Relaxed crystal structures

Ag2In2Te3Se (C2), relaxed in r2SCAN+rVV10:
{"group": "C2", "cell": {"a": 13.973, "b": 6.412, "c": 6.362, "beta": 116.46}, "sites": [["Ag", "4c", 0.1181, 0, 0.8545], ["In", "4c", 0.1224, 0.4795, 0.381], ["Te", "2a", 0, 0.7389, 0], ["Te", "4c", 0.2502, 0.7359, 0.7578], ["Se", "2b", 0, 0.2462, 0.5]]}

Zn3In2Te6 (C2), relaxed in r2SCAN+rVV10:
{"group": "C2", "cell": {"a": 6.131, "b": 18.477, "c": 6.12, "beta": 89.8}, "sites": [["Zn", "2a", 0, -0.0013, 0], ["Zn", "2b", 0, 0.5, 0.5], ["Zn", "2a", 0, 0.6748, 0], ["In", "2b", 0, 0.1732, 0.5], ["In", "2a", 0, 0.3433, 0], ["Te", "4c", 0.2615, 0.0838, 0.2366], ["Te", "4c", 0.2854, 0.2612, 0.7343], ["Te", "4c", 0.2757, 0.4199, 0.2776]]}

AgZnInTe3 (C2221), no spin, relaxed in r2SCAN+rVV10:
{"group": "C222_1", "cell": {"a": 6.334, "b": 18.965, "c": 6.306}, "sites": [["Ag", "4b", 0, 0.0893, 0.25], ["Zn", "4b", 0, 0.7486, 0.25], ["In", "4b", 0, 0.415, 0.25], ["Te", "4a", 0.2388, 0, 0], ["Te", "8c", 0.2477, 0.174, 0.5016]]}

Mg2In2Te5 (C2), no spin, relaxed in r2SCAN+rVV10:
{"group": "C2", "cell": {"a": 6.355, "b": 31.386, "c": 6.307, "beta": 89.97}, "sites": [["Mg", "2a", 0, -0.0006, 0], ["Mg", "2b", 0, 0.5, 0.5], ["Mg", "2a", 0, 0.6097, 0], ["Mg", "2b", 0, 0.3049, 0.5], ["In", "2b", 0, 0.1075, 0.5], ["In", "2a", 0, 0.2079, 0], ["In", "2a", 0, 0.8066, 0], ["In", "2b", 0, 0.9054, 0.5], ["Te", "4c", 0.2539, 0.0548, 0.2452], ["Te", "4c", 0.2683, 0.1614, 0.7264], ["Te", "4c", 0.2739, 0.2514, 0.2707], ["Te", "4c", 0.2283, 0.3586, 0.768], ["Te", "4c", 0.2277, 0.4495, 0.2292]]}
